Relaxed structures from a DFT study of these cases:
- cleavage on the (100) plane of RuSi (Pm-3m)
- the (100) surface of RuSi (Pm-3m)

They can include metastable forms, forms that only their symmetry keeps from distorting, and reference structures, such as a clean host or a free molecule. Many lattices were held, and may come from another functional. Learned potentials proposed many of the starting structures, and made any amorphous part.

The crystal (RuSi), relaxed in r2SCAN with the lattice free:
{"group": "Pm-3m", "cell": {"a": 2.913}, "sites": [["Ru", "1a", 0, 0, 0], ["Si", "1b", 0.5, 0.5, 0.5]]}

A slab (6 Ru and 6 Si atoms), relaxed in r2SCAN with the first 4 atoms held:
12
Lattice="2.9132 0 0 0 2.9132 0 0 0 28.5" pbc="T T F"
Si 1.456 1.456 12.076
Ru 2.913 2.913 13.533
Si 1.456 1.456 14.99
Ru 2.913 2.913 16.446
Si 1.455 1.457 6.235
Ru 0 2.913 7.72
Si 1.456 1.457 9.145
Ru 2.911 0.001 10.624
Si 1.46 1.453 17.956
Ru 2.909 0.003 19.319
Si 1.489 1.423 20.933
Ru 0.036 2.877 22.132

The crystal (RuSi), relaxed in PBEsol with the lattice free:
{"group": "Pm-3m", "cell": {"a": 2.911}, "sites": [["Ru", "1a", 0, 0, 0], ["Si", "1b", 0.5, 0.5, 0.5]]}

The crystal (RuSi), relaxed in RPBE with the lattice free:
{"group": "Pm-3m", "cell": {"a": 2.948}, "sites": [["Ru", "1a", 0, 0, 0], ["Si", "1b", 0.5, 0.5, 0.5]]}

A slab (12 Ru and 12 Si atoms), relaxed in r2SCAN with the first 8 atoms held:
24
Lattice="2.9132 -2.9132 0 2.9132 2.9132 0 0 0 28.5" pbc="T T F"
Si 1.457 -1.457 12.076
Si 1.457 1.457 12.076
Ru 0 0 13.533
Ru 2.913 0 13.533
Si 1.457 -1.457 14.99
Si 1.457 1.457 14.99
Ru 0 0 16.446
Ru 2.913 0 16.446
Si 1.457 -1.457 6.235
Si 1.457 1.457 6.235
Ru 0 0 7.72
Ru 2.913 0 7.72
Si 1.457 -1.457 9.145
Si 1.457 1.457 9.145
Ru 0 0 10.624
Ru 2.913 0 10.624
Si 1.457 -1.457 17.956
Si 1.457 1.457 17.956
Ru 0 0 19.319
Ru 2.913 0 19.319
Si 1.457 -1.457 20.932
Si 1.457 1.457 20.932
Ru 0 0 22.132
Ru 2.913 0 22.132

A slab (12 Ru and 12 Si atoms), relaxed in r2SCAN with the first 6 atoms held:
24
Lattice="2.9132 -2.9132 0 2.9132 2.9132 0 0 0 30" pbc="T T F"
Ru 2.913 0 13.532
Ru 2.913 2.913 13.532
Si 1.456 1.456 14.989
Si 4.369 1.456 14.989
Ru 2.913 0 16.446
Ru 2.913 2.913 16.446
Si 1.456 1.456 6.573
Ru 2.913 0 7.757
Ru 2.913 2.913 7.757
Si 4.369 1.456 8.976
Si 1.456 1.456 9.188
Ru 2.913 0 10.641
Ru 2.913 2.913 10.641
Si 4.369 1.456 12.027
Si 1.456 1.456 12.062
Si 4.369 1.456 17.916
Si 1.456 1.456 17.951
Ru 2.913 0 19.337
Ru 2.913 2.913 19.337
Si 4.369 1.456 20.79
Si 1.456 1.456 21.002
Ru 2.913 0 22.221
Ru 2.913 2.913 22.221
Si 4.369 1.456 23.405

A slab (12 Ru and 12 Si atoms), relaxed in r2SCAN with the first 8 atoms held:
24
Lattice="2.9132 0 0 0 5.8263 0 0 0 28.5" pbc="T T F"
Si 1.457 1.457 12.076
Si 1.457 4.37 12.076
Ru 0 0 13.533
Ru 0 2.913 13.533
Si 1.457 1.457 14.99
Si 1.457 4.37 14.99
Ru 0 0 16.446
Ru 0 2.913 16.446
Si 1.457 1.457 6.223
Si 1.457 4.37 6.223
Ru 0 0 7.722
Ru 0 2.913 7.722
Si 1.457 1.457 9.138
Si 1.457 4.37 9.138
Ru 0 0 10.625
Ru 0 2.913 10.625
Si 1.457 1.457 17.951
Si 1.457 4.37 17.951
Ru 0 0 19.324
Ru 0 2.913 19.324
Si 1.457 1.457 20.922
Si 1.457 4.37 20.922
Ru 0 0 22.141
Ru 0 2.913 22.141

A slab (12 Ru and 12 Si atoms), relaxed in r2SCAN with the first 6 atoms held:
24
Lattice="2.9132 0 0 0 5.8263 0 0 0 30" pbc="T T F"
Ru 0 -0.001 13.532
Ru 0 2.913 13.532
Si 1.456 1.456 14.989
Si 1.456 4.369 14.989
Ru 0 -0.001 16.445
Ru 0 2.913 16.445
Si 1.456 4.369 6.493
Ru 0 2.917 7.762
Ru 0 5.822 7.762
Si 1.456 1.456 9.097
Si 1.456 4.369 9.092
Ru 0 2.916 10.638
Ru 0 5.823 10.638
Si 1.456 1.456 12.043
Si 1.456 4.369 12.055
Si 1.456 1.456 17.923
Si 1.456 4.369 17.934
Ru 0 0.003 19.34
Ru 0 2.909 19.34
Si 1.456 1.456 20.886
Si 1.456 4.369 20.88
Ru 0 0.004 22.215
Ru 0 2.908 22.215
Si 1.456 1.456 23.484
